Relaxed structures: ScV4N5

Films of ScV4N5 with (101) faces were cut to different thicknesses. Each has the bulk's composition, and bare surfaces. Indices refer to the conventional cell of the ordered crystal (P4/mmm). The in-plane lattice was held at the bulk's, and all atoms relaxed.

The (101) surface of ScV4N5 (P4/mmm), 5.6 Å film, relaxed in PBE (Quantum ESPRESSO) (doubtful: the cells may differ in a second way, such as a distortion that only some of them made, so their differences needn't come from the stated change):
20
Lattice="7.0955 0 0 0 7.7313 0 0 0 17.042" pbc="T T F"
V 1.146 5.694 6.307
V 5.949 5.694 6.307
N 1.923 4.249 6.943
N 5.173 4.249 6.943
N 0 6.992 7.099
Sc 3.548 2.891 7.404
N 2.339 1.035 7.659
N 4.756 1.035 7.659
V 1.319 7.657 8.349
V 5.776 7.657 8.349
V 1.319 4.147 8.693
V 5.776 4.147 8.693
N 2.339 3.037 9.384
N 4.756 3.037 9.384
Sc 3.548 1.181 9.638
N 0 4.812 9.943
N 1.923 7.554 10.099
N 5.173 7.554 10.099
V 1.146 6.11 10.735
V 5.949 6.11 10.735

The (101) surface of ScV4N5 (P4/mmm), 8.5 Å film, relaxed in PBE (Quantum ESPRESSO) (doubtful: the cells may differ in a second way, such as a distortion that only some of them made, so their differences needn't come from the stated change):
30
Lattice="7.0955 0 0 0 7.7313 0 0 0 19.8635" pbc="T T F"
Sc 3.548 3.474 6.966
N 2.051 4.719 7.659
N 5.044 4.719 7.659
N 0 7.183 7.719
N 2.201 2.074 7.778
N 4.895 2.074 7.778
V 1.148 0.838 8.511
V 5.947 0.838 8.511
V 1.242 6.003 8.605
V 5.853 6.003 8.605
V 1.328 3.399 8.77
V 5.767 3.399 8.77
N 2.229 7.338 9.431
N 4.866 7.338 9.431
Sc 3.548 1.426 9.932
N 0 5.292 9.932
N 2.229 3.246 10.432
N 4.866 3.246 10.432
V 1.328 7.185 11.094
V 5.767 7.185 11.094
V 1.242 4.582 11.259
V 5.853 4.582 11.259
V 1.148 2.015 11.352
V 5.947 2.015 11.352
N 2.201 0.779 12.086
N 4.895 0.779 12.086
N 0 3.401 12.145
N 2.051 5.865 12.205
N 5.044 5.865 12.205
Sc 3.548 7.11 12.897

The (101) surface of ScV4N5 (P4/mmm), 11.3 Å film, relaxed in PBE (Quantum ESPRESSO) (doubtful: the cells may differ in a second way, such as a distortion that only some of them made, so their differences needn't come from the stated change):
40
Lattice="7.0955 0 0 0 7.7313 0 0 0 22.6849" pbc="T T F"
Sc 3.548 2.831 7.152
N 2.072 4.252 7.303
N 5.023 4.252 7.303
V 1.121 5.816 7.63
V 5.975 5.816 7.63
N 0 7.402 7.75
N 2.205 1.854 8.562
N 4.891 1.854 8.562
V 1.326 3.447 8.809
V 5.77 3.447 8.809
V 1.303 0.366 9.015
V 5.793 0.366 9.015
N 0 5.067 9.049
N 2.09 3.924 10.371
N 5.006 3.924 10.371
Sc 3.548 2.278 10.514
V 1.33 5.728 10.477
V 5.765 5.728 10.477
N 2.084 7.393 10.481
N 5.011 7.393 10.481
N 2.084 1.972 12.204
N 5.011 1.972 12.204
V 1.33 3.637 12.208
V 5.765 3.637 12.208
Sc 3.548 7.087 12.171
N 2.09 5.441 12.314
N 5.006 5.441 12.314
N 0 4.298 13.636
V 1.303 1.267 13.67
V 5.793 1.267 13.67
V 1.326 5.917 13.876
V 5.77 5.917 13.876
N 2.205 7.511 14.123
N 4.891 7.511 14.123
N 0 1.963 14.935
V 1.121 3.549 15.055
V 5.975 3.549 15.055
N 2.072 5.112 15.382
N 5.023 5.112 15.382
Sc 3.548 6.534 15.533
